Relaxed structures from a DFT study of interstitial N at the metastable form of the coincidence interface of Al3Sc(111) with N-terminated wurtzite AlN(000-1)

They can include metastable forms and reference structures, such as a clean host or a free molecule. Learned potentials proposed many of the starting structures, and made any amorphous part.

A slab (Al133N52Sc27, net moment 6.4 μB), relaxed in r2SCAN with the first 42 atoms held:
212
Lattice="11.5584 0 0 -5.7792 10.0099 0 0 0 37.69" pbc="T T F"
N 8.051 0.807 13.53
N -0.331 1.564 13.531
Al 9.42 2.101 13.467
N 8.975 3.933 13.534
N 4.977 0.054 13.588
N 2.796 2.352 13.649
N 5.889 3.166 13.575
N 0.543 4.616 13.584
N 3.635 5.432 13.571
N -1.694 6.969 13.589
N 1.389 7.705 13.645
N 4.478 8.525 13.577
N -3.926 9.286 13.589
N 6.724 6.248 13.651
Al 3.196 0.533 14.184
Al 6.301 1.373 14.181
Al 0.986 2.839 14.209
Al 4.128 3.683 14.192
Al 7.207 4.435 14.203
Al -1.216 5.163 14.187
Al 1.875 5.885 14.189
Al 4.902 6.737 14.185
Al -3.457 7.501 14.184
Al -0.384 8.271 14.18
Al 2.717 9.033 14.196
Al 5.828 9.775 14.185
Al -2.169 7.077 16.733
Al -3.611 9.604 16.727
Al -0.705 9.588 16.729
Al 6.504 2.029 16.802
Al 0.692 2.117 16.83
Sc 3.564 2.085 16.826
Al 5.026 4.549 16.766
Al 7.94 4.536 16.832
Al -0.761 4.61 16.803
Al 2.16 4.64 16.764
Sc 6.538 7.043 16.824
Sc 0.753 7.132 16.829
Al 3.672 7.075 16.76
Al 2.222 9.6 16.828
Al 5.111 9.616 16.797
Sc 9.395 2.08 16.916
N 3.197 0.56 6.544
N 4.08 3.641 6.536
N 1.848 5.937 6.542
N 4.964 6.726 6.503
N -3.476 7.491 6.544
N -0.372 8.258 6.522
N 6.308 1.322 6.556
N 0.953 2.855 6.6
N 7.194 4.409 6.557
N -1.257 5.18 6.568
N 2.742 9.027 6.563
N 5.851 9.805 6.627
Al 5.026 0.026 6.838
N 9.418 2.099 6.82
Al -1.645 6.962 6.845
Al 4.572 8.498 6.849
Al 8.044 0.843 6.878
Al -0.34 1.572 6.865
Al 2.689 2.372 6.867
Al 5.874 3.063 6.86
Al 9.016 3.919 6.879
Al 0.475 4.614 6.853
Al 3.677 5.483 6.855
Al 6.685 6.227 6.854
Al 1.35 7.754 6.861
Al -3.972 9.305 6.882
N 4.938 0.047 8.812
Al 9.408 2.093 8.84
N 2.801 2.338 8.801
N 5.852 3.176 8.8
N 0.546 4.696 8.819
N 3.613 5.411 8.802
N 6.762 6.225 8.795
N -1.725 6.995 8.816
N 1.421 7.725 8.799
N 4.478 8.502 8.82
N -3.884 9.272 8.818
N 8.06 0.766 8.892
N 8.932 3.928 8.892
N -0.353 1.591 8.978
Al 6.275 1.336 9.185
Al 0.999 2.885 9.183
Al -1.245 5.203 9.199
Al 4.956 6.718 9.206
Al -0.378 8.264 9.208
Al 5.85 9.775 9.169
Al 3.201 0.551 9.299
Al 4.082 3.639 9.29
Al 7.175 4.444 9.292
Al 1.856 5.946 9.294
Al -3.467 7.489 9.298
Al 2.735 8.997 9.299
N 3.183 0.56 11.22
N 6.265 1.353 11.151
N 1.028 2.881 11.162
N 4.085 3.642 11.206
N 7.164 4.453 11.204
N -1.225 5.2 11.161
N 1.861 5.95 11.212
N 4.963 6.714 11.171
N -3.479 7.484 11.221
N -0.361 8.263 11.182
N 2.719 8.991 11.212
N 5.865 9.746 11.151
Al -0.318 1.567 11.448
Al 8.03 0.79 11.545
N 9.404 2.106 11.456
Al 4.971 0.051 11.642
Al 8.965 3.958 11.553
Al 0.535 4.645 11.644
Al -1.688 6.975 11.645
Al 4.513 8.511 11.639
Al 2.765 2.359 11.68
Al 5.865 3.14 11.658
Al 3.638 5.439 11.654
Al 6.724 6.234 11.682
Al 1.392 7.724 11.681
Al -3.935 9.283 11.658
Sc 0.758 0.441 19.226
Al 3.628 0.398 19.171
Sc 6.516 0.378 19.221
Al 9.42 0.395 19.204
Al -0.712 2.943 19.207
Al 2.159 2.945 19.175
Al 5.07 2.906 19.156
Al 7.926 2.907 19.206
Sc -2.197 5.431 19.22
Al 0.718 5.419 19.154
Sc 3.619 5.42 19.228
Al 6.492 5.393 19.174
Al -3.597 7.937 19.171
Al -0.731 7.923 19.171
Al 2.206 7.92 19.174
Al 5.073 7.934 19.153
Al -0.715 6.26 21.55
Al -0.702 1.249 21.566
Al 5.065 1.242 21.566
Al 7.951 1.24 21.564
Al 2.182 1.254 21.568
Sc 6.502 3.747 21.557
Al -2.164 3.757 21.561
Sc 0.733 3.762 21.553
Al 3.618 3.754 21.571
Al 5.064 6.247 21.564
Al -3.611 6.256 21.555
Al 2.183 6.254 21.562
Sc 3.632 8.749 21.553
Al -5.039 8.763 21.56
Sc -2.158 8.755 21.551
Al 0.733 8.754 21.56
Al 0.739 2.076 23.917
Al 6.506 2.08 23.923
Sc 9.4 2.085 23.927
Al -0.711 4.587 23.914
Al 2.182 4.588 23.923
Al 5.07 4.579 23.929
Al 7.951 4.582 23.916
Al -2.157 7.095 23.916
Sc 0.728 7.089 23.933
Al 3.628 7.08 23.919
Sc 6.517 7.084 23.929
Al -3.593 9.593 23.926
Al -0.717 9.59 23.925
Al 2.171 9.592 23.918
Al 5.076 9.59 23.922
Sc 3.628 2.083 23.962
Sc -2.153 5.43 26.22
Sc 0.741 0.41 26.288
Al 3.634 0.406 26.344
Sc 6.506 0.413 26.261
Al 9.4 0.44 26.287
Al -0.7 2.92 26.273
Al 2.18 2.919 26.317
Al 5.091 2.916 26.348
Al 7.938 2.919 26.296
Al 0.733 5.426 26.304
Sc 3.634 5.42 26.284
Al 6.514 5.401 26.309
Al -3.578 7.942 26.299
Al -0.719 7.931 26.324
Al 2.157 7.914 26.286
Al 5.092 7.911 26.284
Al 9.394 3.676 28.484
Al -0.675 1.217 28.647
Al 8.025 1.261 28.641
Al 2.238 6.212 28.621
Al -0.687 6.292 28.642
Al 7.926 6.285 28.558
Sc 3.623 8.742 28.567
Al 2.166 1.24 28.694
Sc 0.701 3.761 28.668
Al 3.641 3.773 28.69
Al 5.078 6.236 28.704
Al 0.749 8.723 28.667
Al -5.032 8.773 28.711
Al 5.161 1.21 28.769
Sc 6.541 3.763 28.825
Sc -2.164 8.771 28.81
Al -2.305 5.21 30.67
Al 9.576 2.264 30.83
Al 0.93 7.023 30.828
Al 0.759 2.068 31.031
Sc 3.623 2.101 30.991
Al 2.242 4.614 31.019
Sc 6.706 6.992 31.004
Al 3.693 7.144 31.037
Al 5.049 9.604 31.025
Sc 2.074 9.765 31.058
Al 4.881 4.734 31.154
Al -3.83 9.723 31.157

A slab (Al133N53Sc27, net moment 6.4 μB), relaxed in r2SCAN with the first 42 atoms held:
213
Lattice="11.5584 0 0 -5.7792 10.0099 0 0 0 37.69" pbc="T T F"
N 8.051 0.807 13.53
N -0.331 1.564 13.531
Al 9.42 2.101 13.467
N 8.975 3.933 13.534
N 4.977 0.054 13.588
N 2.796 2.352 13.649
N 5.889 3.166 13.575
N 0.543 4.616 13.584
N 3.635 5.432 13.571
N -1.694 6.969 13.589
N 1.389 7.705 13.645
N 4.478 8.525 13.577
N -3.926 9.286 13.589
N 6.724 6.248 13.651
Al 3.196 0.533 14.184
Al 6.301 1.373 14.181
Al 0.986 2.839 14.209
Al 4.128 3.683 14.192
Al 7.207 4.435 14.203
Al -1.216 5.163 14.187
Al 1.875 5.885 14.189
Al 4.902 6.737 14.185
Al -3.457 7.501 14.184
Al -0.384 8.271 14.18
Al 2.717 9.033 14.196
Al 5.828 9.775 14.185
Al -2.169 7.077 16.733
Al -3.611 9.604 16.727
Al -0.705 9.588 16.729
Al 6.504 2.029 16.802
Al 0.692 2.117 16.83
Sc 3.564 2.085 16.826
Al 5.026 4.549 16.766
Al 7.94 4.536 16.832
Al -0.761 4.61 16.803
Al 2.16 4.64 16.764
Sc 6.538 7.043 16.824
Sc 0.753 7.132 16.829
Al 3.672 7.075 16.76
Al 2.222 9.6 16.828
Al 5.111 9.616 16.797
Sc 9.395 2.08 16.916
N 3.197 0.56 6.543
N 4.081 3.641 6.535
N 1.849 5.937 6.541
N 4.965 6.726 6.502
N -3.476 7.491 6.543
N -0.372 8.258 6.521
N 6.308 1.322 6.554
N 0.954 2.855 6.592
N 7.194 4.409 6.555
N -1.257 5.18 6.567
N 2.743 9.027 6.561
N 5.852 9.805 6.619
Al 5.027 0.026 6.837
N 9.418 2.099 6.816
Al -1.645 6.962 6.844
Al 4.573 8.498 6.846
Al 8.044 0.843 6.875
Al -0.34 1.572 6.862
Al 2.69 2.372 6.865
Al 5.874 3.063 6.859
Al 9.017 3.919 6.877
Al 0.475 4.614 6.851
Al 3.677 5.483 6.854
Al 6.685 6.227 6.853
Al 1.35 7.754 6.86
Al -3.972 9.305 6.879
N 4.938 0.047 8.811
Al 9.409 2.093 8.835
N 2.8 2.338 8.799
N 5.852 3.176 8.799
N 0.547 4.694 8.817
N 3.613 5.411 8.801
N 6.763 6.225 8.794
N -1.725 6.995 8.815
N 1.421 7.725 8.798
N 4.479 8.503 8.818
N -3.885 9.273 8.816
N 8.06 0.766 8.89
N 8.932 3.927 8.89
N -0.351 1.591 8.97
Al 6.275 1.336 9.184
Al 0.999 2.885 9.186
Al -1.245 5.202 9.196
Al 4.957 6.719 9.204
Al -0.378 8.264 9.207
Al 5.85 9.776 9.172
Al 3.201 0.551 9.297
Al 4.082 3.639 9.289
Al 7.175 4.444 9.291
Al 1.856 5.946 9.293
Al -3.467 7.489 9.296
Al 2.735 8.998 9.297
N 3.184 0.56 11.219
N 6.266 1.353 11.15
N 1.027 2.88 11.163
N 4.085 3.642 11.205
N 7.165 4.452 11.204
N -1.225 5.2 11.16
N 1.861 5.949 11.211
N 4.963 6.714 11.17
N -3.479 7.484 11.22
N -0.361 8.263 11.181
N 2.719 8.991 11.211
N 5.865 9.747 11.152
Al 8.03 0.789 11.545
Al -0.317 1.567 11.457
N 9.405 2.106 11.456
Al 4.971 0.05 11.641
Al 8.966 3.957 11.553
Al 0.534 4.645 11.644
Al -1.687 6.975 11.644
Al 4.513 8.511 11.639
Al 2.766 2.359 11.68
Al 5.865 3.14 11.658
Al 3.638 5.439 11.653
Al 6.725 6.234 11.682
Al 1.392 7.724 11.68
Al -3.935 9.283 11.658
Sc 0.757 0.441 19.228
Al 3.627 0.398 19.171
Sc 6.516 0.378 19.221
Al 9.421 0.395 19.203
Al -0.712 2.944 19.205
Al 2.158 2.944 19.173
Al 5.07 2.906 19.155
Al 7.926 2.908 19.204
Sc -2.197 5.431 19.225
Al 0.717 5.418 19.153
Sc 3.62 5.42 19.227
Al 6.493 5.393 19.173
Al -3.596 7.936 19.172
Al -0.732 7.922 19.171
Al 2.207 7.92 19.172
Al 5.074 7.933 19.153
Sc 3.631 8.749 21.549
Al -0.703 1.25 21.568
Al 5.064 1.242 21.559
Al 7.952 1.241 21.563
Al 2.179 1.252 21.567
Sc 6.503 3.746 21.55
Al -2.165 3.761 21.569
Sc 0.731 3.761 21.55
Al 3.619 3.755 21.565
Al 5.066 6.248 21.565
Al -3.609 6.255 21.564
Al -0.721 6.256 21.558
Al 2.182 6.251 21.56
Al -5.039 8.76 21.564
Sc -2.159 8.755 21.555
Al 0.731 8.751 21.558
Al 0.733 2.081 23.929
Sc 3.624 2.079 23.941
Al 6.511 2.08 23.912
Sc 9.401 2.084 23.924
Al -0.717 4.587 23.931
Al 2.178 4.587 23.916
Al 5.076 4.581 23.922
Al 7.957 4.586 23.926
Al -2.161 7.087 23.937
Sc 0.726 7.087 23.928
Al 3.627 7.08 23.908
Sc 6.518 7.087 23.941
Al -3.591 9.586 23.944
Al -0.723 9.583 23.928
Al 2.175 9.588 23.914
Al 5.076 9.591 23.923
Sc 6.503 0.406 26.241
Sc 0.736 0.418 26.3
Al 3.625 0.405 26.346
Al 9.401 0.425 26.274
Al -0.723 2.913 26.305
Al 2.177 2.921 26.29
Al 5.082 2.905 26.295
Al 7.958 2.916 26.295
Sc -2.156 5.411 26.294
Al 0.727 5.435 26.295
Sc 3.641 5.422 26.267
Al 6.534 5.421 26.316
Al -3.585 7.928 26.346
Al -0.735 7.92 26.338
Al 2.155 7.911 26.27
Al 5.078 7.93 26.284
Al 8.014 1.259 28.567
Sc 0.734 3.792 28.615
Al 3.651 3.762 28.647
Al 2.257 6.213 28.597
Al 0.714 8.711 28.629
Sc 3.6 8.742 28.574
Al -0.72 1.274 28.74
Al 2.129 1.272 28.707
Sc 6.499 3.716 28.656
Al 9.382 3.696 28.733
Al -0.746 6.263 28.743
Al 5.096 6.257 28.672
Al -5.081 8.81 28.713
Al 5.174 1.176 28.758
Al -3.554 6.223 28.752
Sc -2.212 8.798 28.855
Al 0.941 7.04 30.794
Sc 3.657 2.086 30.959
Al 2.32 4.622 30.98
Al 3.682 7.1 30.985
Sc 6.581 7.162 31.039
Al 0.788 2.267 31.14
Al 8.072 4.64 31.099
Al 5.02 4.714 31.056
Sc 1.886 9.959 31.129
Al 4.864 9.726 31.196
Al -3.952 9.842 31.189
Al 9.72 2.502 31.461
N 9.245 0.772 31.868

A slab (Al133N53Sc27, net moment 6.4 μB), relaxed in r2SCAN with the first 42 atoms held:
213
Lattice="11.5584 0 0 -5.7792 10.0099 0 0 0 37.69" pbc="T T F"
N 8.051 0.807 13.53
N -0.331 1.564 13.531
Al 9.42 2.101 13.467
N 8.975 3.933 13.534
N 4.977 0.054 13.588
N 2.796 2.352 13.649
N 5.889 3.166 13.575
N 0.543 4.616 13.584
N 3.635 5.432 13.571
N -1.694 6.969 13.589
N 1.389 7.705 13.645
N 4.478 8.525 13.577
N -3.926 9.286 13.589
N 6.724 6.248 13.651
Al 3.196 0.533 14.184
Al 6.301 1.373 14.181
Al 0.986 2.839 14.209
Al 4.128 3.683 14.192
Al 7.207 4.435 14.203
Al -1.216 5.163 14.187
Al 1.875 5.885 14.189
Al 4.902 6.737 14.185
Al -3.457 7.501 14.184
Al -0.384 8.271 14.18
Al 2.717 9.033 14.196
Al 5.828 9.775 14.185
Al -2.169 7.077 16.733
Al -3.611 9.604 16.727
Al -0.705 9.588 16.729
Al 6.504 2.029 16.802
Al 0.692 2.117 16.83
Sc 3.564 2.085 16.826
Al 5.026 4.549 16.766
Al 7.94 4.536 16.832
Al -0.761 4.61 16.803
Al 2.16 4.64 16.764
Sc 6.538 7.043 16.824
Sc 0.753 7.132 16.829
Al 3.672 7.075 16.76
Al 2.222 9.6 16.828
Al 5.111 9.616 16.797
Sc 9.395 2.08 16.916
N 3.197 0.56 6.542
N 4.081 3.641 6.535
N 1.849 5.937 6.541
N 4.965 6.726 6.502
N -3.476 7.491 6.543
N -0.371 8.258 6.521
N 6.308 1.321 6.554
N 0.954 2.856 6.589
N 7.194 4.409 6.555
N -1.257 5.18 6.567
N 2.743 9.027 6.56
N 5.852 9.805 6.614
Al 5.027 0.026 6.837
N 9.418 2.099 6.814
Al -1.644 6.962 6.844
Al 4.573 8.498 6.846
Al 8.044 0.843 6.874
Al -0.339 1.572 6.86
Al 2.69 2.372 6.864
Al 5.874 3.063 6.858
Al 9.017 3.919 6.876
Al 0.475 4.614 6.85
Al 3.677 5.483 6.854
Al 6.685 6.227 6.852
Al 1.35 7.754 6.86
Al -3.972 9.305 6.878
N 4.938 0.047 8.811
Al 9.41 2.093 8.833
N 2.799 2.338 8.799
N 5.852 3.176 8.798
N 0.547 4.693 8.817
N 3.614 5.412 8.801
N 6.763 6.225 8.794
N -1.725 6.995 8.815
N 1.422 7.725 8.798
N 4.48 8.504 8.817
N -3.886 9.273 8.816
N 8.061 0.766 8.889
N 8.933 3.926 8.889
N -0.35 1.591 8.964
Al 6.276 1.336 9.184
Al 0.999 2.884 9.187
Al -1.245 5.202 9.196
Al 4.957 6.719 9.204
Al -0.377 8.264 9.206
Al 5.85 9.777 9.174
Al 3.201 0.551 9.296
Al 4.082 3.639 9.288
Al 7.175 4.444 9.291
Al 1.856 5.945 9.292
Al -3.467 7.489 9.296
Al 2.736 8.998 9.297
N 6.266 1.353 11.15
N 3.184 0.56 11.219
N 1.027 2.88 11.163
N 4.085 3.642 11.204
N 7.165 4.452 11.203
N -1.225 5.199 11.16
N 1.861 5.949 11.211
N 4.964 6.714 11.17
N -3.479 7.484 11.219
N -0.361 8.263 11.181
N 2.719 8.991 11.21
N 5.865 9.748 11.152
Al 8.03 0.79 11.545
Al -0.316 1.567 11.463
N 9.406 2.106 11.457
Al 4.971 0.05 11.641
Al 8.966 3.957 11.552
Al 0.534 4.645 11.644
Al -1.687 6.975 11.644
Al 4.513 8.511 11.64
Al 2.766 2.359 11.68
Al 5.865 3.14 11.658
Al 3.639 5.439 11.653
Al 6.725 6.234 11.682
Al 1.392 7.724 11.68
Al -3.934 9.283 11.658
Sc 0.757 0.441 19.225
Al 3.627 0.4 19.173
Sc 6.516 0.378 19.221
Al 9.421 0.396 19.204
Al -0.712 2.943 19.206
Al 2.16 2.944 19.176
Al 5.07 2.906 19.156
Al 7.926 2.907 19.206
Sc -2.196 5.431 19.22
Al 0.718 5.418 19.154
Sc 3.62 5.42 19.226
Al 6.493 5.392 19.175
Al -3.596 7.937 19.172
Al -0.733 7.924 19.171
Al 2.207 7.92 19.172
Al 5.074 7.933 19.152
Sc 3.631 8.749 21.548
Al -0.703 1.249 21.565
Al 5.063 1.243 21.563
Al 7.953 1.24 21.566
Al 2.179 1.253 21.568
Sc 6.502 3.743 21.561
Al -2.164 3.758 21.564
Sc 0.732 3.762 21.552
Al 3.619 3.752 21.567
Al 5.067 6.247 21.562
Al -3.609 6.254 21.558
Al -0.719 6.256 21.552
Al 2.183 6.252 21.559
Al -5.04 8.761 21.559
Sc -2.157 8.756 21.554
Al 0.733 8.752 21.558
Al 0.735 2.082 23.92
Al 6.514 2.088 23.936
Sc 9.401 2.084 23.932
Al -0.713 4.585 23.92
Al 2.182 4.584 23.918
Al 5.076 4.582 23.931
Al 7.954 4.585 23.92
Al -2.16 7.088 23.916
Sc 0.73 7.085 23.927
Al 3.627 7.08 23.912
Sc 6.515 7.089 23.936
Al -3.595 9.59 23.921
Al -0.717 9.589 23.932
Al 2.172 9.593 23.918
Al 5.073 9.591 23.912
Sc 3.628 2.08 23.957
Sc -2.14 5.413 26.245
Sc 0.738 0.405 26.262
Al 3.631 0.409 26.349
Sc 6.512 0.423 26.266
Al 9.398 0.433 26.288
Al -0.73 2.907 26.314
Al 2.176 2.904 26.307
Al 7.96 2.945 26.324
Al 0.73 5.428 26.31
Sc 3.62 5.41 26.264
Al 6.517 5.417 26.304
Al -3.588 7.928 26.317
Al -0.724 7.919 26.307
Al 2.167 7.92 26.269
Al 5.061 7.928 26.302
Al 5.085 2.925 26.353
Al 0.689 8.632 28.54
Al -0.677 1.219 28.619
Al 7.995 1.365 28.588
Al 2.225 6.205 28.613
Al -3.54 6.288 28.563
Al 5.008 6.293 28.613
Sc 3.524 8.813 28.635
Al 2.118 1.199 28.697
Al 5.111 1.253 28.748
Sc 0.719 3.733 28.654
Al 3.601 3.729 28.689
Al -2.156 3.751 28.703
Al -0.742 6.235 28.718
Al 6.496 8.746 28.71
Sc -2.149 8.783 28.809
Sc 6.51 3.882 28.862
Al 0.88 7.065 30.796
Sc 6.888 0.068 30.898
Al 9.372 1.806 30.859
Al 0.614 1.898 31.041
Sc 3.567 1.962 31.027
Sc 6.658 6.583 30.952
Al 3.661 7.07 30.964
Al 5.062 9.431 31.03
Al 2.083 4.555 31.087
Al 4.662 4.634 31.087
N 6.533 4.511 31.157
Al -3.841 9.563 31.161
Al 6.672 2.741 31.616

A slab (Al133N52Sc27, net moment 6.4 μB), relaxed in r2SCAN with the first 42 atoms held:
212
Lattice="11.5584 0 0 -5.7792 10.0099 0 0 0 37.69" pbc="T T F"
N 8.051 0.807 13.53
N -0.331 1.564 13.531
Al 9.42 2.101 13.467
N 8.975 3.933 13.534
N 4.977 0.054 13.588
N 2.796 2.352 13.649
N 5.889 3.166 13.575
N 0.543 4.616 13.584
N 3.635 5.432 13.571
N -1.694 6.969 13.589
N 1.389 7.705 13.645
N 4.478 8.525 13.577
N -3.926 9.286 13.589
N 6.724 6.248 13.651
Al 3.196 0.533 14.184
Al 6.301 1.373 14.181
Al 0.986 2.839 14.209
Al 4.128 3.683 14.192
Al 7.207 4.435 14.203
Al -1.216 5.163 14.187
Al 1.875 5.885 14.189
Al 4.902 6.737 14.185
Al -3.457 7.501 14.184
Al -0.384 8.271 14.18
Al 2.717 9.033 14.196
Al 5.828 9.775 14.185
Al -2.169 7.077 16.733
Al -3.611 9.604 16.727
Al -0.705 9.588 16.729
Al 6.504 2.029 16.802
Al 0.692 2.117 16.83
Sc 3.564 2.085 16.826
Al 5.026 4.549 16.766
Al 7.94 4.536 16.832
Al -0.761 4.61 16.803
Al 2.16 4.64 16.764
Sc 6.538 7.043 16.824
Sc 0.753 7.132 16.829
Al 3.672 7.075 16.76
Al 2.222 9.6 16.828
Al 5.111 9.616 16.797
Sc 9.395 2.08 16.916
N 3.197 0.56 6.543
N 4.081 3.641 6.535
N 1.849 5.937 6.541
N 4.965 6.726 6.503
N -3.476 7.491 6.543
N -0.372 8.258 6.521
N 6.308 1.321 6.554
N 0.954 2.856 6.591
N 7.194 4.409 6.555
N -1.257 5.18 6.566
N 2.743 9.027 6.561
N 5.851 9.805 6.618
Al 5.026 0.026 6.837
N 9.418 2.099 6.816
Al -1.645 6.962 6.844
Al 4.573 8.498 6.846
Al 8.044 0.843 6.875
Al -0.34 1.572 6.861
Al 2.689 2.372 6.864
Al 5.874 3.063 6.858
Al 9.017 3.919 6.876
Al 0.475 4.614 6.851
Al 3.677 5.483 6.854
Al 6.685 6.227 6.853
Al 1.35 7.754 6.86
Al -3.972 9.305 6.879
N 4.938 0.047 8.811
Al 9.409 2.093 8.834
N 2.8 2.338 8.799
N 5.852 3.176 8.799
N 0.547 4.694 8.817
N 3.613 5.411 8.801
N 6.763 6.225 8.794
N -1.725 6.995 8.815
N 1.422 7.725 8.798
N 4.479 8.504 8.818
N -3.885 9.273 8.816
N 8.06 0.766 8.89
N 8.933 3.927 8.889
N -0.351 1.591 8.968
Al 6.275 1.336 9.184
Al 0.999 2.884 9.186
Al -1.245 5.202 9.197
Al 4.957 6.719 9.204
Al -0.377 8.264 9.207
Al 5.85 9.776 9.172
Al 3.201 0.551 9.297
Al 4.082 3.639 9.289
Al 7.175 4.444 9.291
Al 1.856 5.946 9.293
Al -3.467 7.489 9.296
Al 2.735 8.998 9.297
N 6.266 1.353 11.15
N 3.184 0.56 11.219
N 1.027 2.88 11.163
N 4.085 3.642 11.205
N 7.165 4.452 11.204
N -1.225 5.2 11.16
N 1.861 5.949 11.211
N 4.964 6.714 11.17
N -3.479 7.484 11.22
N -0.361 8.263 11.181
N 2.719 8.991 11.211
N 5.865 9.748 11.152
Al 8.03 0.79 11.546
Al -0.317 1.567 11.459
N 9.405 2.106 11.457
Al 4.971 0.05 11.641
Al 8.966 3.957 11.553
Al 0.534 4.645 11.644
Al -1.687 6.975 11.644
Al 4.513 8.511 11.639
Al 2.766 2.359 11.68
Al 5.865 3.14 11.658
Al 3.638 5.439 11.653
Al 6.725 6.234 11.682
Al 1.392 7.724 11.68
Al -3.935 9.283 11.657
Sc 0.756 0.442 19.227
Al 3.627 0.399 19.17
Sc 6.517 0.378 19.222
Al 9.42 0.395 19.204
Al -0.712 2.945 19.207
Al 2.158 2.945 19.174
Al 5.07 2.905 19.154
Al 7.926 2.908 19.205
Sc -2.197 5.431 19.224
Al 0.716 5.419 19.156
Sc 3.619 5.42 19.226
Al 6.493 5.392 19.172
Al -3.596 7.937 19.17
Al -0.732 7.923 19.171
Al 2.206 7.92 19.174
Al 5.073 7.934 19.152
Sc 6.502 3.746 21.549
Sc 3.631 8.749 21.549
Al -0.705 1.25 21.57
Al 5.066 1.24 21.56
Al 7.952 1.24 21.568
Al 2.18 1.253 21.565
Al -2.163 3.76 21.57
Sc 0.731 3.762 21.555
Al 3.617 3.755 21.563
Al 5.065 6.248 21.56
Al -3.605 6.253 21.561
Al -0.718 6.258 21.559
Al 2.181 6.255 21.561
Al -5.04 8.761 21.557
Sc -2.159 8.755 21.551
Al 0.733 8.752 21.561
Al 0.731 2.083 23.93
Sc 3.621 2.08 23.937
Al 6.514 2.079 23.916
Sc 9.402 2.081 23.939
Al -0.713 4.589 23.93
Al 2.177 4.589 23.922
Al 5.07 4.583 23.914
Al 7.961 4.585 23.921
Al -2.154 7.092 23.933
Sc 0.733 7.09 23.938
Al 3.626 7.087 23.918
Sc 6.516 7.09 23.924
Al -3.594 9.586 23.928
Al -0.715 9.585 23.925
Al 2.176 9.59 23.921
Al 5.071 9.588 23.925
Sc 0.738 0.406 26.285
Al 3.631 0.394 26.314
Sc 6.513 0.416 26.262
Al 9.4 0.419 26.299
Al -0.716 2.916 26.316
Al 2.174 2.912 26.302
Al 5.071 2.903 26.282
Al 7.974 2.914 26.303
Sc -2.143 5.41 26.284
Al 0.734 5.429 26.31
Sc 3.642 5.412 26.271
Al 6.53 5.432 26.27
Al -3.585 7.918 26.315
Al -0.704 7.919 26.343
Al 2.171 7.92 26.306
Al 5.071 7.925 26.282
Al -0.666 1.248 28.647
Sc 6.497 3.808 28.584
Al 2.267 6.196 28.605
Sc 3.624 8.757 28.637
Al 2.171 1.241 28.687
Al 5.153 1.217 28.687
Al 7.948 1.273 28.69
Al 3.636 3.731 28.658
Al 9.355 3.745 28.738
Sc 0.715 3.78 28.666
Al 5.077 6.245 28.663
Al -3.562 6.254 28.662
Al -0.73 6.274 28.725
Al 0.739 8.738 28.718
Al -5.043 8.79 28.7
Sc -2.172 8.78 28.781
Al 0.941 6.869 30.815
Al 9.516 1.906 30.905
Sc 3.74 1.94 31.002
Al 0.792 2.023 31.023
Al 6.687 2.179 31.007
Al 2.323 4.46 31.022
Al 4.993 4.588 31.02
Sc 6.598 7.042 30.963
Al 3.675 7.006 31.058
Al 5.067 9.564 31.095
Al -3.819 9.66 31.144
Sc 2.032 9.565 31.271
